Relaxed structures: CuBi with Ni on 2 of 12 Cu sites

The cell and atoms relaxed within their starting symmetry. The learned potential PET-MAD chose the sites of any additives.

The crystal (Bi12Cu10Ni2), relaxed in r2SCAN:
{"group": "P-1", "cell": {"a": 6.681, "b": 9.142, "c": 9.844, "alpha": 67.12, "beta": 83.08, "gamma": 73.54}, "sites": [["Bi", "2i", 0.0982, 0.2505, 0.8292], ["Bi", "2i", 0.1005, 0.6948, 0.8521], ["Bi", "2i", 0.2301, 0.3073, 0.4808], ["Bi", "2i", 0.2619, 0.7496, 0.4964], ["Bi", "2i", 0.4257, 0.2245, 0.175], ["Bi", "2i", 0.4319, 0.6922, 0.186], ["Cu", "1d", 0.5, 0, 0], ["Cu", "1f", 0.5, 0, 0.5], ["Cu", "2i", 0.1307, 0.0765, 0.3959], ["Cu", "2i", 0.1707, 0.9996, 0.1707], ["Cu", "2i", 0.171, 0.9999, 0.6706], ["Cu", "2i", 0.181, 0.9238, 0.9472], ["Ni", "2i", 0.4681, 0.098, 0.7174]]}
